Relaxed structures: Ba2CuTe3

Hydrostatic pressure was applied to Ba2CuTe3. The atoms and the lattice relaxed at each pressure.

Ba2CuTe3 (P-6), unstable to distortion according to a learned potential, relaxed in PBEsol (Quantum ESPRESSO):
{"group": "P-6", "cell": {"a": 7.886, "c": 5.223}, "sites": [["Ba", "1c", "1/3", "2/3", 0], ["Ba", "1f", "2/3", "1/3", 0.5], ["Cu", "1b", 0, 0, 0.5], ["Te", "3k", 0.0952, 0.3515, 0.5]]}

Ba2CuTe3 (P-6), at 2 GPa, relaxed in PBEsol (Quantum ESPRESSO):
{"group": "P-6", "cell": {"a": 7.788, "c": 4.939}, "sites": [["Ba", "1c", "1/3", "2/3", 0], ["Ba", "1f", "2/3", "1/3", 0.5], ["Cu", "1b", 0, 0, 0.5], ["Te", "3k", 0.0915, 0.3494, 0.5]]}

Ba2CuTe3 (P-6), at 4 GPa, relaxed in PBEsol (Quantum ESPRESSO):
{"group": "P-6", "cell": {"a": 7.748, "c": 4.677}, "sites": [["Ba", "1c", "1/3", "2/3", 0], ["Ba", "1f", "2/3", "1/3", 0.5], ["Cu", "1b", 0, 0, 0.5], ["Te", "3k", 0.0846, 0.3453, 0.5]]}

Ba2CuTe3 (P-6), at 6 GPa, relaxed in PBEsol (Quantum ESPRESSO):
{"group": "P-6", "cell": {"a": 8.286, "c": 3.542}, "sites": [["Ba", "1c", "1/3", "2/3", 0], ["Ba", "1f", "2/3", "1/3", 0.5], ["Cu", "1b", 0, 0, 0.5], ["Te", "3k", 0.036, 0.31, 0.5]]}

Ba2CuTe3 (P-6), at 8 GPa, relaxed in PBEsol (Quantum ESPRESSO):
{"group": "P-6", "cell": {"a": 8.228, "c": 3.456}, "sites": [["Ba", "1c", "1/3", "2/3", 0], ["Ba", "1f", "2/3", "1/3", 0.5], ["Cu", "1b", 0, 0, 0.5], ["Te", "3k", 0.0352, 0.3095, 0.5]]}
